Relaxed structures: Im-3m Ta(110) on P6/mmm YB2(10-11)

4 cells of Ta(110) on 2 of YB2(10-11), with [001] along [1-210]; the film is strained by +3.0% and +0.1% in the plane and −1.5% along its normal. The learned potential PET-MAD placed the film on the substrate, for up to three pairs of terminations. DFT then relaxed up to 6 Å on each side of the interface, with the rest of the substrate held and the rest of the film rigid, and the same atoms of each slab alone.

The interface (B24Ta20Y12), relaxed in r2SCAN+rVV10:
56
Lattice="3.2958 0 0 0 9.6013 0 0 0 38.4" pbc="T T F"
Y 1.648 1.038 7.67
B 0.003 3.168 7.71
Y 0.001 5.839 7.67
B 1.65 7.969 7.71
B 1.649 3.718 8.176
B 0.001 8.519 8.176
B 0 0.155 9.717
B 1.648 4.955 9.717
Y 0 2.795 10.155
Y 1.648 7.595 10.155
B 1.647 0.694 10.442
B 3.295 5.494 10.442
B 1.649 1.82 12.023
B 0.001 6.621 12.023
Y 1.648 4.51 12.396
Y 0 9.311 12.396
B 0 2.393 12.778
B 1.648 7.193 12.778
B 0 3.524 14.308
B 1.648 8.325 14.308
Y 1.648 1.407 14.69
Y 0 6.207 14.69
B 1.65 4.087 15.069
B 3.293 8.888 15.069
B 3.287 0.411 16.58
B 1.657 5.212 16.58
Y 3.263 3.089 16.989
Y 1.681 7.889 16.99
B 1.603 0.969 17.356
B 0.044 5.769 17.355
B 1.561 2.063 18.888
B 0.086 6.864 18.888
Y 0.021 0.001 19.247
Y 1.627 4.801 19.246
B 3.1 2.612 19.662
B 1.843 7.413 19.663
Ta 1.31 1.91 21.359
Ta 0.34 6.71 21.361
Ta 2.792 4.122 21.827
Ta 2.147 8.921 21.827
Ta 2.562 1.882 23.933
Ta 2.378 6.683 23.933
Ta 0.923 4.269 24.013
Ta 0.722 9.069 24.013
Ta 0.823 1.869 26.218
Ta 2.47 4.269 26.218
Ta 0.823 6.669 26.218
Ta 2.47 9.07 26.218
Ta 2.47 1.871 28.553
Ta 0.822 4.271 28.553
Ta 2.47 6.671 28.553
Ta 0.822 9.072 28.553
Ta 0.82 1.869 30.724
Ta 2.468 4.269 30.724
Ta 0.82 6.67 30.724
Ta 2.468 9.07 30.724

The strained slab of Im-3m Ta(110) alone (Ta20), relaxed in r2SCAN+rVV10:
20
Lattice="3.2958 0 0 0 9.6013 0 0 0 22.4" pbc="T T F"
Ta 0.821 1.8 6.737
Ta 2.469 4.202 6.738
Ta 0.821 6.601 6.737
Ta 2.469 9.002 6.738
Ta 2.469 1.801 8.926
Ta 0.821 4.202 8.927
Ta 2.469 6.602 8.926
Ta 0.821 9.002 8.927
Ta 0.821 1.801 11.201
Ta 2.469 4.201 11.201
Ta 0.821 6.602 11.201
Ta 2.469 9.002 11.201
Ta 2.468 1.803 13.535
Ta 0.821 4.203 13.535
Ta 2.468 6.604 13.535
Ta 0.821 9.004 13.535
Ta 0.818 1.801 15.706
Ta 2.466 4.202 15.706
Ta 0.818 6.602 15.706
Ta 2.466 9.002 15.706
